Relaxed structures: Fm-3m Rb2Se(111) on Fd-3m MgAl2O4(111)

2 cells of Rb2Se(111) on 2 of MgAl2O4(111), with [10-1] along [1-10]; the film is strained by +0.9% and +0.9% in the plane and −0.7% along its normal. The learned potential PET-MAD placed the film on the substrate, for up to three pairs of terminations. DFT then relaxed up to 6 Å on each side of the interface, with the rest of the substrate held and the rest of the film rigid, and the same atoms of each slab alone.

The interface (32 Al, 16 Mg, 64 O, 16 Rb and 8 Se atoms), relaxed in r2SCAN+rVV10:
136
Lattice="-2.8502 4.9368 0 -8.5507 -4.9368 0 0 0 50.4" pbc="T T F"
Al -5.713 3.282 7.537
Mg -5.799 -3.348 7.916
Mg -2.748 1.707 7.99
O -4.177 -2.411 8.337
O -2.879 -0.136 8.319
O -4.407 2.514 8.325
O -7.181 -2.414 8.617
O -8.531 -0.075 8.62
O -2.866 4.926 8.646
O -9.865 -2.407 8.662
O -5.688 0.008 8.653
Al -8.509 -3.26 9.517
Al -9.927 -0.804 9.517
Al -7.168 -0.848 9.487
Al -4.369 -0.79 9.624
Al -5.72 1.55 9.625
Al -1.313 -0.759 9.65
O -2.849 -1.643 10.412
O -8.523 -1.63 10.595
O -7.317 -4.224 10.744
O -4.382 0.762 10.695
O -5.647 -1.461 10.757
O -1.308 0.702 10.751
O -6.938 0.78 10.759
O -2.896 3.453 10.752
Mg -5.743 -3.316 11.325
Mg -2.808 1.669 11.375
Al -8.542 -4.932 11.927
Al -5.72 -0.011 11.947
Mg -2.849 -1.645 12.44
Mg -8.552 -1.647 12.488
O -8.551 -3.468 13.169
O -10.129 -0.734 13.169
O -6.972 -0.734 13.169
O -4.429 -0.734 13.169
O -1.272 -0.734 13.169
O -5.7 1.469 13.169
O -5.7 -3.291 13.294
O -2.85 1.646 13.294
Al -7.126 -4.114 14.27
Al -5.7 -1.646 14.27
Al -7.126 0.823 14.27
Al -4.275 0.823 14.27
Al -1.425 0.823 14.27
Al -2.85 3.291 14.27
O -5.7 0 15.246
O 0 0 15.246
O -6.972 -2.557 15.371
O -4.429 -2.557 15.371
O -8.551 0.177 15.371
O -2.85 0.177 15.371
O -4.122 2.38 15.371
O -1.578 2.38 15.371
Mg -8.551 -1.646 16.016
Mg -2.85 -1.646 16.016
Al -5.7 -3.291 16.597
Al -2.85 1.646 16.597
Mg -5.7 0 17.179
Mg 0 0 17.179
O -6.972 -4.026 17.824
O -5.701 -1.823 17.824
O -7.279 0.911 17.824
O -4.122 0.911 17.824
O -1.578 0.911 17.824
O -2.85 3.114 17.824
O -8.551 -1.646 17.949
O -2.85 -1.646 17.949
Al -7.126 -2.468 18.925
Al -4.275 -2.468 18.925
Al -8.551 0 18.925
Al -2.85 0 18.925
Al -4.275 2.468 18.925
Al -1.425 2.468 18.925
O -5.7 -3.291 19.901
O -2.85 1.646 19.901
O -8.551 -3.114 20.026
O -9.823 -0.911 20.026
O -7.279 -0.911 20.026
O -4.122 -0.911 20.026
O -1.578 -0.911 20.026
O -5.7 1.822 20.026
Mg -8.548 -4.933 20.696
Mg -5.705 0.004 20.695
Al -5.682 3.287 21.238
Al -8.568 -1.665 21.257
Mg -8.579 1.623 21.808
Mg -2.818 1.662 21.849
O -7.268 -2.377 22.439
O -9.806 -2.36 22.48
O -8.529 -0.166 22.481
O -2.877 -0.184 22.46
O -6.992 2.526 22.475
O -4.432 2.543 22.489
O -0.011 0.008 22.631
O -5.707 0.064 22.692
Al -7.192 -0.892 23.509
Al -4.223 -0.851 23.519
Al -10.013 -0.828 23.641
Al -5.679 1.705 23.588
Al -8.579 -3.332 23.705
Al -1.395 -0.796 23.651
O -2.898 -1.673 24.547
O -8.513 -1.66 24.552
O -5.689 -1.5 24.552
O -10.05 0.752 24.649
O -1.395 0.762 24.644
O -2.873 3.421 24.657
O -6.987 0.697 24.946
O -4.421 0.697 24.892
Mg -5.72 -3.237 25.173
Mg -2.838 1.713 25.332
Al -5.695 -0.2 25.709
Rb -9.268 -0.858 26.787
Rb -2.051 -0.885 26.816
Se -5.801 -1.52 27.752
Se -2.785 2.049 28.258
Rb -8.359 -3.868 29.009
Rb -5.892 1.513 29.119
Rb -5.699 -1.974 31.402
Rb -2.849 2.963 31.402
Se -8.549 -3.619 32.534
Se -5.699 1.317 32.534
Rb -8.546 -0.326 33.668
Rb -2.845 -0.326 33.668
Rb -8.55 -3.619 35.983
Rb -5.699 1.317 35.983
Se -8.549 -0.328 37.115
Se -2.848 -0.328 37.115
Rb -5.696 -1.972 38.248
Rb -2.845 2.965 38.248
Rb -8.554 -0.329 40.554
Rb -2.854 -0.33 40.554
Se -5.699 -1.972 41.734
Se -2.849 2.965 41.734
Rb -8.546 -3.616 42.877
Rb -5.696 1.32 42.877

The strained slab of Fm-3m Rb2Se(111) alone (16 Rb and 8 Se atoms), relaxed in r2SCAN+rVV10:
24
Lattice="-2.8502 4.9368 0 -8.5507 -4.9368 0 0 0 30.24" pbc="T T F"
Rb -8.557 -0.44 7.13
Rb -2.856 -0.442 7.125
Se -5.707 -2.086 8.243
Se -2.856 2.849 8.241
Rb -8.557 -3.734 9.408
Rb -5.706 1.207 9.408
Rb -5.708 -2.084 11.714
Rb -2.858 2.853 11.714
Se -8.557 -3.729 12.846
Se -5.707 1.207 12.846
Rb -8.555 -0.436 13.979
Rb -2.854 -0.436 13.979
Rb -8.558 -3.729 16.295
Rb -5.708 1.208 16.295
Se -8.557 -0.438 17.427
Se -2.857 -0.438 17.427
Rb -5.705 -2.082 18.56
Rb -2.854 2.855 18.56
Rb -8.563 -0.44 20.866
Rb -2.862 -0.44 20.866
Se -5.708 -2.082 22.046
Se -2.858 2.855 22.046
Rb -8.555 -3.726 23.189
Rb -5.704 1.21 23.189
